Relaxed structures from a DFT study of the reaction Ru(chd)(CO)3 → Ru(chd)(CO)2* + CO (neutral ligand's displacement; chd = 1,3-cyclohexadiene) on hydroxylated monoclinic HfO2(-111), with 2.3 terminal OH and 2.3 bridging OH per nm²

They can include metastable forms and reference structures, such as a clean host or a free molecule. Learned potentials proposed many of the starting structures, and made any amorphous part.

A slab (C9H20Hf36O81Ru), relaxed in r2SCAN+rVV10 with the first 45 atoms held:
147
Lattice="11.8704 0 0 -4.9449 11.0328 0 0 0 30" pbc="T T F"
H 5.751 0.775 6.004
H 0.148 4.439 6
H 6.411 8.122 6.001
O 6.536 0.742 6.556
O 0.933 4.409 6.553
O 7.196 8.091 6.554
H 7.313 2.317 6.789
H 1.708 5.995 6.787
H -3.897 9.674 6.787
O 7.827 3.063 7.194
O 2.221 6.74 7.193
O -3.384 10.418 7.194
O 10.59 0.437 7.717
O 4.985 4.115 7.717
O -0.62 7.793 7.717
O 4.18 0.523 7.891
O -1.425 4.201 7.891
O 4.84 7.878 7.891
O 1.743 1.992 8.309
Hf 9.5 2.307 8.263
O 8.008 5.67 8.308
Hf 3.895 5.984 8.263
O 2.403 9.348 8.307
Hf -1.71 9.662 8.263
Hf 6.26 0.164 8.485
O 8.253 0.694 8.528
Hf 3.756 2.563 8.468
Hf 0.655 3.841 8.484
O 2.648 4.372 8.528
Hf -1.849 6.241 8.467
Hf 6.92 7.519 8.484
O -2.957 8.05 8.527
Hf 4.416 9.918 8.467
Hf 0.508 0.409 8.787
Hf 6.774 4.087 8.787
Hf 1.168 7.764 8.787
O 5.817 2.115 9.188
O 0.213 5.793 9.187
O 6.478 9.47 9.187
O -0.555 2.245 9.378
O 5.71 5.923 9.378
O 0.105 9.6 9.378
O 8.502 3.201 9.729
O 2.897 6.879 9.728
O -2.708 10.556 9.728
O 3.701 2.765 10.433
O -1.908 6.442 10.431
O 4.36 10.125 10.44
O 6.618 0.148 10.795
O 1.008 3.824 10.783
O 7.271 7.508 10.788
O 0.205 0.298 10.941
O 6.469 3.973 10.938
O 0.865 7.66 10.939
Hf 5.496 1.975 11.295
Hf -0.113 5.653 11.291
Hf 6.145 9.339 11.305
Hf -0.269 2.275 11.543
Hf 5.997 5.955 11.543
O 4.225 0.413 11.608
O -1.382 4.09 11.612
O 4.884 7.769 11.619
Hf 0.392 9.637 11.565
O 9.626 1.679 11.682
O 4.021 5.36 11.674
O -1.585 9.036 11.684
Hf 8.51 3.492 11.752
Hf 2.904 7.176 11.751
Hf -2.692 10.851 11.751
Hf 8.367 0.114 12.004
Hf 2.758 3.8 11.976
Hf -2.85 7.469 11.976
O 1.773 1.793 12.35
O 8.032 5.468 12.347
O 2.425 9.151 12.364
O 7.235 1.947 12.517
O 1.629 5.632 12.493
O -3.97 9.308 12.511
O 4.554 3.003 12.844
O -1.058 6.679 12.835
O 5.21 10.351 12.872
O -0.275 2.543 13.57
O 5.985 6.211 13.575
O 0.376 9.915 13.601
O 8.799 3.531 13.919
O 3.196 7.192 13.913
O -2.383 10.888 13.932
O 2.425 3.676 14.064
O -3.193 7.321 14.067
O 3.09 11.013 14.105
Hf 1.473 1.689 14.494
Hf 7.734 5.358 14.507
Hf 2.122 9.035 14.513
O -0.007 5.064 14.733
O 5.59 1.394 14.79
Hf 7.588 1.927 14.812
Hf 4.493 3.225 14.803
Hf 1.983 5.606 14.795
Hf -1.112 6.881 14.796
O 6.262 8.749 14.773
Hf -3.61 9.275 14.766
Hf 5.153 10.563 14.859
O 0.264 0.094 14.977
Hf -1.263 3.47 15.027
O 6.509 3.773 15.01
Hf 5.002 7.144 15.033
O 0.9 7.445 14.999
Hf -0.606 10.83 15.102
O 9.666 1.586 15.399
O 4.055 5.25 15.417
O -1.546 8.886 15.362
O 3.25 1.714 15.551
O -2.344 5.342 15.576
O 3.913 8.993 15.568
O 0.413 2.709 16.104
O 6.68 6.386 16.101
O 1.103 10.051 16.111
H 0.929 3.472 16.484
H 7.206 7.141 16.478
H 1.618 10.797 16.516
O 1.693 5.005 16.723
O -3.854 8.656 16.715
O 7.34 1.329 16.75
H 8.163 1.27 17.243
H -3.009 8.535 17.158
H 2.486 4.958 17.262
O 5.723 10.631 17.357
O -1.506 10.837 17.496
C 6.619 10.888 18.034
C 2.504 0.006 18.146
Ru 1.04 0.27 19.32
C 0.916 2.183 19.27
O 0.84 3.322 19.336
H 6.792 8.905 20.417
H -2.547 9.066 20.553
C 7.28 9.806 20.768
C -3.181 9.897 20.84
H 5.515 11.026 20.833
C 6.581 11.03 21.038
H 3.344 0.301 21.068
C 2.271 0.166 21.167
H -0.357 1.851 22.1
C 0.088 0.86 22.204
H 1.943 1.999 22.217
C 1.619 0.959 22.28
H 11.553 0.437 23.131
H 1.981 0.583 23.245

A slab (C9H20Hf36O81Ru), relaxed in r2SCAN+rVV10 with the first 45 atoms held:
147
Lattice="11.8704 0 0 -4.9449 11.0328 0 0 0 30" pbc="T T F"
H 5.751 0.775 6.004
H 0.148 4.439 6
H 6.411 8.122 6.001
O 6.536 0.742 6.556
O 0.933 4.409 6.553
O 7.196 8.091 6.554
H 7.313 2.317 6.789
H 1.708 5.995 6.787
H -3.897 9.674 6.787
O 7.827 3.063 7.194
O 2.221 6.74 7.193
O -3.384 10.418 7.194
O 10.59 0.437 7.717
O 4.985 4.115 7.717
O -0.62 7.793 7.717
O 4.18 0.523 7.891
O -1.425 4.201 7.891
O 4.84 7.878 7.891
O 1.743 1.992 8.309
Hf 9.5 2.307 8.263
O 8.008 5.67 8.308
Hf 3.895 5.984 8.263
O 2.403 9.348 8.307
Hf -1.71 9.662 8.263
Hf 6.26 0.164 8.485
O 8.253 0.694 8.528
Hf 3.756 2.563 8.468
Hf 0.655 3.841 8.484
O 2.648 4.372 8.528
Hf -1.849 6.241 8.467
Hf 6.92 7.519 8.484
O -2.957 8.05 8.527
Hf 4.416 9.918 8.467
Hf 0.508 0.409 8.787
Hf 6.774 4.087 8.787
Hf 1.168 7.764 8.787
O 5.817 2.115 9.188
O 0.213 5.793 9.187
O 6.478 9.47 9.187
O -0.555 2.245 9.378
O 5.71 5.923 9.378
O 0.105 9.6 9.378
O 8.502 3.201 9.729
O 2.897 6.879 9.728
O -2.708 10.556 9.728
O 3.698 2.766 10.435
O -1.908 6.442 10.433
O 4.36 10.12 10.434
O 6.612 0.15 10.79
O 1.009 3.825 10.786
O 7.273 7.503 10.789
O 0.207 0.299 10.938
O 6.468 3.976 10.937
O 0.865 7.656 10.942
Hf 5.491 1.977 11.296
Hf -0.112 5.654 11.293
Hf 6.152 9.332 11.295
Hf -0.267 2.276 11.544
Hf 5.995 5.953 11.547
O 4.224 0.413 11.613
O -1.38 4.089 11.617
O 4.886 7.768 11.62
Hf 0.39 9.636 11.568
O 9.626 1.682 11.676
O 4.018 5.358 11.674
O -1.584 9.035 11.685
Hf 8.511 3.494 11.75
Hf 2.904 7.173 11.751
Hf -2.692 10.852 11.754
Hf 8.36 0.121 11.983
Hf 2.756 3.797 11.985
Hf -2.849 7.469 11.984
O 1.771 1.793 12.357
O 8.031 5.466 12.352
O 2.431 9.151 12.352
O 7.234 1.954 12.507
O 1.628 5.629 12.505
O -3.968 9.31 12.505
O 4.552 3.005 12.849
O -1.057 6.674 12.842
O 5.215 10.364 12.84
O -0.277 2.537 13.576
O 5.978 6.199 13.581
O 0.38 9.909 13.6
O 8.802 3.523 13.923
O 3.201 7.195 13.919
O -2.39 10.89 13.94
O 2.423 3.668 14.078
O -3.198 7.317 14.074
O 3.094 11.021 14.076
Hf 1.475 1.681 14.511
Hf 7.733 5.356 14.508
Hf 2.132 9.039 14.499
O 6.263 8.741 14.73
O 5.592 1.391 14.774
Hf 7.589 1.923 14.807
Hf 4.493 3.219 14.811
O -0.005 5.062 14.763
Hf 1.986 5.605 14.806
Hf -1.11 6.885 14.801
Hf -3.611 9.278 14.78
Hf 5.162 10.564 14.802
O 0.248 0.092 14.992
Hf -1.26 3.459 15.033
O 6.509 3.77 15.015
Hf 5.004 7.149 15.037
O 0.906 7.445 15.006
Hf -0.604 10.835 15.112
O -1.546 8.882 15.332
O 9.667 1.568 15.41
O 4.052 5.248 15.421
O 3.258 1.697 15.565
O -2.346 5.337 15.581
O 3.937 9.022 15.551
O 0.414 2.704 16.106
O 6.687 6.397 16.105
O 1.15 10.06 16.08
H 0.942 3.448 16.498
H 7.194 7.161 16.484
H 1.654 10.815 16.49
O 7.328 1.326 16.741
O 1.702 5.006 16.748
O -3.896 8.712 16.723
H 8.136 1.281 17.259
H 2.518 4.97 17.255
H -3.094 8.681 17.252
O -1.156 10.586 17.527
H -2.612 6.616 17.665
H -0.365 5.42 17.908
O 2.37 7.859 17.968
C -0.941 9.592 18.096
C 1.291 7.988 18.325
C -2.079 6.607 18.608
C -0.855 5.908 18.745
Ru -0.479 8.061 19.087
H -3.331 8.022 19.623
C -2.483 7.357 19.76
C -0.22 6.04 20.018
H 0.79 5.649 20.091
C -0.072 8.943 20.728
C -2.373 6.721 21.13
C -1.053 5.95 21.279
H 8.642 6.051 21.274
H -1.247 4.893 21.495
O 0.134 9.427 21.744
H -2.458 7.494 21.896
H -0.475 6.332 22.123

A slab (C9H20Hf36O81Ru), relaxed in r2SCAN+rVV10 with the first 45 atoms held:
147
Lattice="11.8704 0 0 -4.9449 11.0328 0 0 0 30" pbc="T T F"
H 5.751 0.775 6.004
H 0.148 4.439 6
H 6.411 8.122 6.001
O 6.536 0.742 6.556
O 0.933 4.409 6.553
O 7.196 8.091 6.554
H 7.313 2.317 6.789
H 1.708 5.995 6.787
H -3.897 9.674 6.787
O 7.827 3.063 7.194
O 2.221 6.74 7.193
O -3.384 10.418 7.194
O 10.59 0.437 7.717
O 4.985 4.115 7.717
O -0.62 7.793 7.717
O 4.18 0.523 7.891
O -1.425 4.201 7.891
O 4.84 7.878 7.891
O 1.743 1.992 8.309
Hf 9.5 2.307 8.263
O 8.008 5.67 8.308
Hf 3.895 5.984 8.263
O 2.403 9.348 8.307
Hf -1.71 9.662 8.263
Hf 6.26 0.164 8.485
O 8.253 0.694 8.528
Hf 3.756 2.563 8.468
Hf 0.655 3.841 8.484
O 2.648 4.372 8.528
Hf -1.849 6.241 8.467
Hf 6.92 7.519 8.484
O -2.957 8.05 8.527
Hf 4.416 9.918 8.467
Hf 0.508 0.409 8.787
Hf 6.774 4.087 8.787
Hf 1.168 7.764 8.787
O 5.817 2.115 9.188
O 0.213 5.793 9.187
O 6.478 9.47 9.187
O -0.555 2.245 9.378
O 5.71 5.923 9.378
O 0.105 9.6 9.378
O 8.502 3.201 9.729
O 2.897 6.879 9.728
O -2.708 10.556 9.728
O 3.699 2.764 10.434
O -1.909 6.44 10.432
O 4.359 10.12 10.436
O 6.613 0.147 10.791
O 1.007 3.823 10.786
O 7.273 7.505 10.788
O 0.206 0.297 10.939
O 6.469 3.975 10.937
O 0.865 7.659 10.94
Hf 5.492 1.976 11.296
Hf -0.113 5.654 11.293
Hf 6.151 9.333 11.296
Hf -0.269 2.274 11.544
Hf 5.997 5.953 11.546
O 4.224 0.413 11.615
O -1.38 4.088 11.621
O 4.887 7.769 11.62
Hf 0.389 9.636 11.571
O 9.624 1.678 11.673
O 4.022 5.361 11.674
O -1.587 9.036 11.683
Hf 8.51 3.49 11.752
Hf 2.905 7.178 11.75
Hf -2.693 10.85 11.753
Hf 8.359 0.118 11.989
Hf 2.758 3.8 11.979
Hf -2.85 7.469 11.982
O 1.773 1.792 12.353
O 8.033 5.464 12.353
O 2.428 9.153 12.358
O 7.233 1.949 12.509
O 1.633 5.635 12.493
O -3.971 9.309 12.512
O 4.554 3.005 12.845
O -1.059 6.682 12.834
O 5.216 10.36 12.85
O -0.286 2.516 13.574
O 5.985 6.208 13.578
O 0.376 9.907 13.605
O 8.801 3.515 13.924
O 3.202 7.201 13.918
O -2.393 10.886 13.944
O 2.421 3.672 14.065
O -3.196 7.318 14.073
O 3.094 11.018 14.087
Hf 1.475 1.686 14.5
Hf 7.737 5.352 14.51
Hf 2.124 9.037 14.51
O -0.01 5.056 14.712
O 5.589 1.39 14.784
Hf 7.586 1.92 14.818
Hf 4.492 3.224 14.806
Hf 1.984 5.606 14.796
Hf -1.111 6.877 14.795
O 6.265 8.748 14.76
Hf -3.607 9.274 14.784
Hf 5.159 10.563 14.812
O 0.254 0.092 15.023
Hf -1.259 3.464 15.029
O 6.509 3.77 15.01
Hf 5.005 7.144 15.035
O 0.902 7.441 14.993
Hf -0.606 10.829 15.119
O 9.671 1.564 15.425
O 4.053 5.251 15.411
O -1.546 8.875 15.352
O 3.251 1.714 15.554
O -2.341 5.333 15.575
O 3.93 9.017 15.57
O 0.426 2.726 16.091
O 6.684 6.386 16.102
O 1.127 10.048 16.097
H 0.94 3.491 16.475
H 7.209 7.132 16.493
H 1.63 10.788 16.522
O 1.666 5.013 16.717
O -3.856 8.69 16.737
O 7.326 1.337 16.752
H -3.015 8.589 17.193
H 8.14 1.295 17.261
H 2.417 4.973 17.314
H -0.042 0.677 17.404
O -1.314 10.776 17.44
C 2.899 0.067 18.283
C -0.144 0.7 18.484
H -0.78 2.733 18.549
H 9.793 1.57 18.731
H 7.034 9.551 18.651
C 10.828 1.786 19.027
C 6.899 10.489 19.178
O 2.297 3.653 19.395
C 2.109 2.528 19.49
Ru 1.763 0.656 19.658
C 10.933 1.891 20.555
C 7.018 10.597 20.585
H -0.65 2.901 20.854
C 3.046 0.229 21.019
H 9.96 1.699 21.023
C 0.07 0.901 21.098
H 7.221 9.73 21.202
O -1.157 11.023 21.857
H 0.321 1.019 22.148

A slab (C9H20Hf36O81Ru), relaxed in r2SCAN+rVV10 with the first 45 atoms held:
147
Lattice="11.8704 0 0 -4.9449 11.0328 0 0 0 30" pbc="T T F"
H 5.751 0.775 6.004
H 0.148 4.439 6
H 6.411 8.122 6.001
O 6.536 0.742 6.556
O 0.933 4.409 6.553
O 7.196 8.091 6.554
H 7.313 2.317 6.789
H 1.708 5.995 6.787
H -3.897 9.674 6.787
O 7.827 3.063 7.194
O 2.221 6.74 7.193
O -3.384 10.418 7.194
O 10.59 0.437 7.717
O 4.985 4.115 7.717
O -0.62 7.793 7.717
O 4.18 0.523 7.891
O -1.425 4.201 7.891
O 4.84 7.878 7.891
O 1.743 1.992 8.309
Hf 9.5 2.307 8.263
O 8.008 5.67 8.308
Hf 3.895 5.984 8.263
O 2.403 9.348 8.307
Hf -1.71 9.662 8.263
Hf 6.26 0.164 8.485
O 8.253 0.694 8.528
Hf 3.756 2.563 8.468
Hf 0.655 3.841 8.484
O 2.648 4.372 8.528
Hf -1.849 6.241 8.467
Hf 6.92 7.519 8.484
O -2.957 8.05 8.527
Hf 4.416 9.918 8.467
Hf 0.508 0.409 8.787
Hf 6.774 4.087 8.787
Hf 1.168 7.764 8.787
O 5.817 2.116 9.188
O 0.213 5.793 9.187
O 6.478 9.47 9.187
O -0.556 2.245 9.378
O 5.71 5.923 9.378
O 0.104 9.6 9.378
O 8.502 3.201 9.728
O 2.897 6.879 9.728
O -2.708 10.556 9.728
O 3.696 2.766 10.434
O -1.905 6.444 10.435
O 4.358 10.119 10.434
O 6.613 0.146 10.786
O 1.009 3.826 10.79
O 7.272 7.503 10.789
O 0.204 0.298 10.937
O 6.47 3.98 10.941
O 0.867 7.654 10.939
Hf 5.49 1.977 11.293
Hf -0.112 5.655 11.297
Hf 6.152 9.33 11.294
Hf -0.268 2.275 11.545
Hf 0.392 9.631 11.545
O 4.224 0.411 11.616
O -1.379 4.091 11.619
Hf 5.994 5.959 11.567
O 4.884 7.768 11.616
O 9.624 1.682 11.672
Hf 8.51 3.496 11.748
O 4.021 5.357 11.685
O -1.585 9.035 11.675
Hf 2.91 7.171 11.755
Hf -2.7 10.847 11.751
Hf 8.361 0.121 11.981
Hf 2.755 3.793 11.988
Hf -2.85 7.475 11.984
O 1.769 1.789 12.354
O 8.035 5.475 12.351
O 2.431 9.146 12.358
O 7.234 1.956 12.499
O 1.636 5.631 12.509
O -3.978 9.303 12.508
O 4.548 2.998 12.842
O -1.052 6.685 12.846
O 5.214 10.361 12.844
O -0.285 2.523 13.577
O 5.985 6.232 13.602
O 0.38 9.891 13.576
O 8.808 3.522 13.916
O 3.211 7.206 13.945
O -2.41 10.868 13.919
O 2.415 3.646 14.082
O -3.172 7.337 14.082
O 3.081 11.03 14.07
Hf 1.468 1.673 14.508
Hf 7.738 5.363 14.495
Hf 2.131 9.039 14.507
O -0.003 5.065 14.736
O 5.6 1.386 14.757
Hf 7.592 1.929 14.799
Hf 4.494 3.2 14.805
Hf 1.997 5.598 14.804
Hf -1.103 6.884 14.809
O 6.254 8.744 14.778
Hf -3.621 9.275 14.811
Hf 5.155 10.578 14.803
O 0.246 0.089 15.014
Hf -1.257 3.468 15.033
O 6.512 3.771 14.999
O 0.908 7.446 15.004
Hf -0.603 10.816 15.035
Hf 4.997 7.16 15.107
O 9.66 1.571 15.414
O 4.064 5.214 15.364
O -1.543 8.921 15.414
O 3.915 9.068 15.542
O 3.256 1.646 15.565
O -2.336 5.336 15.572
O 0.419 2.711 16.101
O 6.74 6.365 16.096
O 1.077 10.068 16.105
H 0.933 3.463 16.497
H 7.244 7.119 16.504
H 1.597 10.816 16.497
O 7.315 1.357 16.745
O 1.7 5.018 16.736
O -3.884 8.674 16.744
H 4.159 3.6 17.198
H 8.13 1.293 17.251
H 2.453 4.983 17.333
H -3.076 8.632 17.263
H 6.549 4.378 17.456
O 4.388 7.153 17.498
H 4.814 1.217 18.112
C 4.703 3.333 18.101
C 6.033 3.843 18.243
C 4.493 6.353 18.334
H 3.267 1.849 18.666
C 4.346 2.003 18.719
C 6.549 3.741 19.557
Ru 4.733 4.978 19.594
H 7.501 4.184 19.821
C 4.858 1.93 20.165
C 2.949 4.641 20.221
H 5.49 1.046 20.304
C 5.659 3.164 20.521
O 1.891 4.377 20.564
H 4.026 1.828 20.864
C 5.315 6.173 20.982
H 5.967 3.235 21.56
O 5.678 6.856 21.823

A slab (C8H20Hf36O80Ru), relaxed in r2SCAN+rVV10 with the first 45 atoms held:
145
Lattice="11.8704 0 0 -4.9449 11.0328 0 0 0 30" pbc="T T F"
H 5.751 0.775 6.004
H 0.148 4.439 6
H 6.411 8.122 6.001
O 6.536 0.742 6.556
O 0.933 4.409 6.553
O 7.196 8.091 6.554
H 7.313 2.317 6.789
H 1.708 5.995 6.787
H -3.897 9.674 6.787
O 7.827 3.063 7.194
O 2.221 6.74 7.193
O -3.384 10.418 7.194
O 10.59 0.437 7.717
O 4.985 4.115 7.717
O -0.62 7.793 7.717
O 4.18 0.523 7.891
O -1.425 4.201 7.891
O 4.84 7.878 7.891
O 1.743 1.992 8.309
Hf 9.5 2.307 8.263
O 8.008 5.67 8.308
Hf 3.895 5.984 8.263
O 2.403 9.348 8.307
Hf -1.71 9.662 8.263
Hf 6.26 0.164 8.485
O 8.253 0.694 8.528
Hf 3.756 2.563 8.468
Hf 0.655 3.841 8.484
O 2.648 4.372 8.528
Hf -1.849 6.241 8.467
Hf 6.92 7.519 8.484
O -2.957 8.05 8.527
Hf 4.416 9.918 8.467
Hf 0.508 0.409 8.787
Hf 6.774 4.087 8.787
Hf 1.168 7.764 8.787
O 5.817 2.115 9.188
O 0.213 5.793 9.187
O 6.478 9.47 9.187
O -0.555 2.245 9.378
O 5.71 5.923 9.378
O 0.105 9.6 9.378
O 8.502 3.201 9.729
O 2.897 6.879 9.728
O -2.708 10.556 9.728
O 3.698 2.765 10.437
O -1.91 6.44 10.432
O 4.362 10.119 10.435
O 6.612 0.15 10.788
O 1.007 3.822 10.788
O 7.273 7.507 10.789
O 0.207 0.299 10.938
O 6.468 3.973 10.937
O 0.864 7.655 10.941
Hf 5.491 1.976 11.296
Hf -0.115 5.654 11.294
Hf 6.154 9.334 11.298
Hf -0.271 2.274 11.543
Hf 5.997 5.952 11.546
O 4.225 0.415 11.617
O -1.381 4.088 11.627
O 4.889 7.767 11.624
Hf 0.392 9.634 11.567
O 9.62 1.681 11.67
O 4.022 5.354 11.671
Hf 2.908 7.171 11.748
O -1.584 9.041 11.684
Hf 8.508 3.493 11.75
Hf -2.691 10.853 11.754
Hf 8.36 0.116 11.983
Hf 2.756 3.795 11.987
Hf -2.85 7.474 11.983
O 2.439 9.149 12.345
O 1.767 1.795 12.357
O 8.03 5.467 12.35
O 7.229 1.949 12.513
O 1.636 5.627 12.493
O -3.964 9.317 12.511
O -1.064 6.686 12.829
O 5.215 10.366 12.844
O 4.556 3.007 12.857
O -0.29 2.5 13.579
O 5.972 6.184 13.58
O 0.395 9.907 13.595
O 8.789 3.52 13.921
O 3.202 7.191 13.916
O -2.393 10.919 13.954
O 2.425 3.652 14.088
O -3.203 7.315 14.072
O 3.089 11.013 14.079
Hf 1.445 1.68 14.502
Hf 7.734 5.36 14.511
Hf 2.131 9.03 14.495
O -0.017 5.046 14.665
O 6.261 8.738 14.721
O 5.578 1.399 14.801
Hf 7.589 1.915 14.802
Hf 4.506 3.239 14.816
Hf 1.974 5.61 14.792
Hf -1.114 6.875 14.791
Hf -3.609 9.276 14.8
Hf 5.157 10.559 14.808
O 0.241 0.087 15.015
Hf -1.271 3.475 15.026
O 6.508 3.769 15.03
Hf 5.008 7.147 15.035
O 0.893 7.445 14.953
Hf -0.6 10.812 15.114
O -1.542 8.88 15.307
O 9.667 1.566 15.394
O 4.034 5.246 15.424
O 3.241 1.714 15.624
O -2.34 5.329 15.572
O 3.934 9.01 15.564
O 0.411 2.741 16.092
O 6.678 6.386 16.096
O 1.141 10.029 16.086
H 0.908 3.484 16.512
H 7.198 7.144 16.487
H 1.644 10.766 16.514
O 7.375 1.318 16.744
O 1.556 5.174 16.729
O 7.975 8.642 16.707
H 8.217 1.269 17.207
H -3.134 8.571 17.29
H 2.198 5.338 17.422
H 5.66 2.841 17.514
H 3.367 3.905 17.635
Ru 3.351 1.046 17.743
C -1.312 10.22 17.827
C 1.482 0.864 18.067
C 4.901 2.541 18.233
O -1.163 9.148 18.239
C 3.604 3.142 18.37
O 0.422 0.712 18.481
H 5.995 0.79 18.912
C 5.098 1.388 19.012
H 1.962 3.596 19.662
C 3.95 1.017 19.808
C 3.023 3.349 19.753
H 3.505 4.21 20.23
H 4.004 0.049 20.299
C 3.216 2.081 20.598
H 2.251 1.681 20.917
H 3.778 2.299 21.513

A slab (C8H20Hf36O80Ru), relaxed in r2SCAN+rVV10 with the first 45 atoms held:
145
Lattice="11.8704 0 0 -4.9449 11.0328 0 0 0 30" pbc="T T F"
H 5.751 0.775 6.004
H 0.148 4.439 6
H 6.411 8.122 6.001
O 6.536 0.742 6.556
O 0.933 4.409 6.553
O 7.196 8.091 6.554
H 7.313 2.317 6.789
H 1.708 5.995 6.787
H -3.897 9.674 6.787
O 7.827 3.063 7.194
O 2.221 6.74 7.193
O -3.384 10.418 7.194
O 10.59 0.437 7.717
O 4.985 4.115 7.717
O -0.62 7.793 7.717
O 4.18 0.523 7.891
O -1.425 4.201 7.891
O 4.84 7.878 7.891
O 1.743 1.992 8.309
Hf 9.5 2.307 8.263
O 8.008 5.67 8.308
Hf 3.895 5.984 8.263
O 2.403 9.348 8.307
Hf -1.71 9.662 8.263
Hf 6.26 0.164 8.485
O 8.253 0.694 8.528
Hf 3.756 2.563 8.468
Hf 0.655 3.841 8.484
O 2.648 4.372 8.528
Hf -1.849 6.241 8.467
Hf 6.92 7.519 8.484
O -2.957 8.05 8.527
Hf 4.416 9.918 8.467
Hf 0.508 0.409 8.787
Hf 6.774 4.087 8.787
Hf 1.168 7.764 8.787
O 5.817 2.115 9.188
O 0.213 5.793 9.187
O 6.478 9.47 9.187
O -0.555 2.245 9.378
O 5.71 5.923 9.378
O 0.105 9.6 9.378
O 8.502 3.201 9.729
O 2.897 6.879 9.728
O -2.708 10.556 9.728
O 3.703 2.768 10.434
O -1.907 6.445 10.431
O 4.362 10.132 10.442
O 6.62 0.148 10.797
O 1.01 3.823 10.781
O 7.271 7.517 10.79
O 0.207 0.297 10.945
O 6.47 3.976 10.94
O 0.863 7.656 10.938
Hf 5.497 1.977 11.298
Hf -0.112 5.651 11.29
Hf 6.137 9.343 11.313
Hf -0.265 2.277 11.547
Hf 5.996 5.96 11.543
Hf 0.394 9.635 11.546
O 4.223 0.416 11.606
O -1.382 4.091 11.608
O 4.879 7.768 11.607
O 9.631 1.679 11.694
O 4.024 5.357 11.681
O -1.591 9.04 11.679
Hf -2.695 10.856 11.75
Hf 8.512 3.496 11.75
Hf 2.903 7.169 11.753
Hf 8.376 0.109 12.015
Hf 2.757 3.795 11.984
Hf -2.851 7.472 11.977
O 8.029 5.479 12.342
O 1.776 1.797 12.355
O 2.426 9.145 12.36
O 7.243 1.949 12.513
O 1.627 5.622 12.495
O -3.981 9.308 12.533
O 4.551 3.003 12.849
O -1.058 6.682 12.837
O 5.206 10.328 12.894
O -0.26 2.562 13.569
O 5.998 6.254 13.576
O 0.372 9.903 13.573
O 8.797 3.56 13.909
O 3.194 7.176 13.908
O -2.4 10.886 13.915
O 2.433 3.666 14.085
O -3.182 7.339 14.077
O 3.078 11.007 14.112
Hf 1.469 1.689 14.515
Hf 7.737 5.365 14.5
Hf 2.122 9.028 14.505
O -0.007 5.079 14.73
O 5.594 1.4 14.751
Hf 7.592 1.942 14.797
Hf 4.493 3.214 14.813
Hf 1.986 5.604 14.806
Hf -1.105 6.887 14.796
Hf -3.623 9.298 14.756
O 6.274 8.763 14.882
Hf 5.128 10.578 14.906
O 0.254 0.098 14.998
Hf -1.261 3.481 15.023
O 6.504 3.782 14.992
Hf 4.995 7.14 15.049
O 0.898 7.449 15.003
Hf -0.593 10.834 15.043
O 9.66 1.614 15.329
O 4.065 5.251 15.42
O -1.545 8.925 15.394
O 3.892 8.961 15.544
O 3.26 1.667 15.572
O -2.342 5.356 15.574
O 0.407 2.718 16.095
O 6.684 6.36 16.112
O 1.076 10.07 16.097
H 0.921 3.459 16.511
H 7.233 7.084 16.494
H 1.6 10.818 16.493
O 7.342 1.328 16.717
O 1.694 5.019 16.731
O -3.698 8.587 16.754
H -2.765 8.492 16.982
H 8.137 1.234 17.249
H 2.472 4.972 17.292
O 5.189 10.745 17.276
C 6.005 10.178 17.913
Ru 7.378 9.29 18.723
H 7.399 6.395 18.807
C -3.373 10.793 18.955
O 2.201 0.684 19.236
H -2.264 7.447 19.293
C 7.484 7.224 19.504
H 5.335 7.505 19.768
C -3.138 7.854 19.795
C 6.33 7.867 19.996
C 6.603 9.103 20.701
H 5.739 9.706 20.963
C -2.897 8.405 21.188
H -2.048 9.09 21.162
C 7.72 9.116 21.727
H -2.61 7.583 21.855
H -3.92 10.153 21.982
H 7.37 8.64 22.65
